Relaxed structures: Ir(001) on SrF2(111) (fluorite structure)

The metal film is strained to fit the substrate, and the learned potential PET-MAD placed it. DFT then relaxed the substrate's upper half and the film's two nearest planes, with the rest of the film rigid.

The interface (36 F, 48 Ir and 18 Sr atoms), relaxed in r2SCAN+rVV10:
102
Lattice="-4.0753 7.0586 0 -8.1506 -7.0586 0 0 0 27.6094" pbc="T T F"
F -8.144 -4.706 5.5
F -10.181 -1.177 5.5
F -6.106 -1.177 5.5
F -2.031 -1.177 5.5
F -8.144 2.352 5.5
F -4.069 2.352 5.5
Sr -8.146 -2.353 6.324
Sr -4.071 -2.353 6.324
Sr -10.184 1.176 6.324
Sr -6.109 1.176 6.324
Sr -2.033 1.176 6.324
Sr -4.071 4.706 6.324
F -10.183 -3.529 7.173
F -6.108 -3.529 7.173
F -12.22 0.001 7.173
F -8.145 0.001 7.173
F -4.07 0.001 7.173
F -6.107 3.53 7.173
F -8.149 -2.354 8.812
F -4.074 -2.354 8.812
F -10.187 1.176 8.812
F -6.111 1.176 8.812
F -2.036 1.176 8.812
F -4.074 4.705 8.812
Sr -6.113 -3.529 9.662
Sr -8.151 0 9.662
Sr -4.075 0 9.662
Sr 0 0 9.662
Sr -6.113 3.529 9.662
Sr -2.038 3.529 9.662
F -8.162 -4.709 10.501
F -10.169 -1.169 10.524
F -6.132 -1.184 10.512
F -2.039 -1.179 10.528
F -8.159 2.342 10.521
F -4.05 2.37 10.513
F -6.164 -3.561 12.143
F -4.187 0.059 12.143
F -10.115 -3.443 12.181
F -12.107 0.033 12.154
F -8.17 -0.009 12.222
F -6.103 3.423 12.156
Sr -8.18 -4.724 12.992
Sr -6.095 -1.204 12.987
Sr -2.041 -1.182 12.988
Sr -8.158 2.379 12.998
Sr -4.04 2.378 13.013
Sr -10.188 -1.164 13.051
F -4.081 -2.355 13.536
F -2.035 1.155 13.487
F -4.077 4.736 13.63
F -8.012 -2.436 14.026
F -6.243 1.074 14.047
F -10.196 1.357 14.021
Ir -6.221 -5.105 16.226
Ir -7.578 -2.739 16.226
Ir -6.574 0.801 16.223
Ir -11.311 -1.572 16.33
Ir -5.187 -1.547 16.335
Ir -2.829 -0.398 16.345
Ir -0.466 0.759 16.339
Ir -7.912 3.146 16.346
Ir -1.827 3.129 16.341
Ir -5.551 4.318 16.343
Ir -8.954 -0.402 16.36
Ir -4.168 1.975 16.372
Ir -8.082 -4.5 18.145
Ir -5.742 -3.35 18.125
Ir -7.062 -0.969 18.136
Ir -9.441 -2.162 18.178
Ir -3.341 -2.155 18.187
Ir -10.811 0.202 18.162
Ir -4.704 0.196 18.189
Ir -8.416 1.374 18.162
Ir -2.305 1.373 18.187
Ir -6.05 2.542 18.176
Ir -3.68 3.725 18.199
Ir -5.035 6.081 18.202
Ir -8.599 -6.273 20.128
Ir -6.222 -5.097 20.128
Ir -9.958 -3.92 20.128
Ir -7.58 -2.744 20.128
Ir -11.316 -1.567 20.128
Ir -5.203 -1.567 20.128
Ir -8.939 -0.391 20.128
Ir -2.826 -0.391 20.128
Ir -6.561 0.785 20.128
Ir -4.184 1.962 20.128
Ir -7.92 3.138 20.128
Ir -5.543 4.315 20.128
Ir -8.09 -4.508 22.046
Ir -5.712 -3.332 22.046
Ir -9.448 -2.156 22.046
Ir -3.335 -2.156 22.046
Ir -7.071 -0.979 22.046
Ir -10.806 0.197 22.046
Ir -4.694 0.197 22.046
Ir -8.429 1.374 22.046
Ir -2.316 1.374 22.046
Ir -6.052 2.55 22.046
Ir -3.675 3.727 22.046
Ir -5.033 6.08 22.046

The substrate's slab alone (36 F and 18 Sr atoms), relaxed in r2SCAN+rVV10:
54
Lattice="-4.0753 7.0586 0 -8.1506 -7.0586 0 0 0 27.6094" pbc="T T F"
F -8.144 -4.706 5.5
F -10.181 -1.177 5.5
F -6.106 -1.177 5.5
F -2.031 -1.177 5.5
F -8.144 2.352 5.5
F -4.069 2.352 5.5
Sr -8.146 -2.353 6.324
Sr -4.071 -2.353 6.324
Sr -10.184 1.176 6.324
Sr -6.109 1.176 6.324
Sr -2.033 1.176 6.324
Sr -4.071 4.706 6.324
F -10.183 -3.529 7.173
F -6.108 -3.529 7.173
F -12.22 0.001 7.173
F -8.145 0.001 7.173
F -4.07 0.001 7.173
F -6.107 3.53 7.173
F -8.149 -2.354 8.812
F -4.074 -2.354 8.812
F -10.187 1.176 8.812
F -6.111 1.176 8.812
F -2.036 1.176 8.812
F -4.074 4.705 8.812
Sr -6.113 -3.529 9.662
Sr -8.151 0 9.662
Sr -4.075 0 9.662
Sr 0 0 9.662
Sr -6.113 3.529 9.662
Sr -2.038 3.529 9.662
F -8.149 -4.706 10.514
F -10.187 -1.176 10.514
F -6.112 -1.176 10.514
F -2.036 -1.176 10.514
F -8.149 2.353 10.514
F -4.074 2.353 10.514
F -6.111 -3.533 12.153
F -8.149 -0.004 12.153
F -4.074 -0.004 12.153
F -6.111 3.525 12.153
F -2.036 3.525 12.153
F -4.074 7.055 12.153
Sr -8.151 -4.708 13.002
Sr -10.189 -1.179 13.002
Sr -6.114 -1.179 13.002
Sr -2.038 -1.179 13.002
Sr -8.151 2.35 13.002
Sr -4.076 2.35 13.002
F -8.15 -2.355 13.824
F -4.075 -2.355 13.824
F -10.188 1.174 13.824
F -6.113 1.174 13.824
F -2.038 1.174 13.824
F -4.075 4.703 13.824

The strained film alone (48 Ir atoms), relaxed in r2SCAN+rVV10:
48
Lattice="-4.0753 7.0586 0 -8.1506 -7.0586 0 0 0 27.6094" pbc="T T F"
Ir -8.771 -5.972 16.115
Ir -6.394 -4.795 16.115
Ir -10.13 -3.619 16.115
Ir -7.752 -2.443 16.115
Ir -11.488 -1.266 16.115
Ir -5.375 -1.266 16.115
Ir -9.111 -0.09 16.115
Ir -2.998 -0.09 16.115
Ir -6.734 1.087 16.115
Ir -4.356 2.263 16.115
Ir -8.092 3.44 16.115
Ir -5.715 4.616 16.115
Ir -8.261 -4.207 17.965
Ir -5.884 -3.031 17.965
Ir -9.619 -1.854 17.965
Ir -3.506 -1.854 17.965
Ir -7.242 -0.678 17.965
Ir -1.129 -0.678 17.965
Ir -10.978 0.499 17.965
Ir -4.865 0.499 17.965
Ir -8.6 1.675 17.965
Ir -2.487 1.675 17.965
Ir -6.223 2.851 17.965
Ir -3.846 4.028 17.965
Ir -8.77 -5.971 19.922
Ir -6.392 -4.795 19.922
Ir -10.128 -3.618 19.922
Ir -7.751 -2.442 19.922
Ir -11.486 -1.266 19.922
Ir -5.373 -1.266 19.922
Ir -9.109 -0.089 19.922
Ir -2.996 -0.089 19.922
Ir -6.732 1.087 19.922
Ir -4.355 2.264 19.922
Ir -8.09 3.44 19.922
Ir -5.713 4.617 19.922
Ir -8.26 -4.207 21.839
Ir -5.883 -3.03 21.839
Ir -9.619 -1.854 21.839
Ir -3.506 -1.854 21.839
Ir -7.241 -0.677 21.839
Ir -1.128 -0.677 21.839
Ir -10.977 0.499 21.839
Ir -4.864 0.499 21.839
Ir -8.6 1.675 21.839
Ir -2.487 1.675 21.839
Ir -6.223 2.852 21.839
Ir -3.845 4.028 21.839
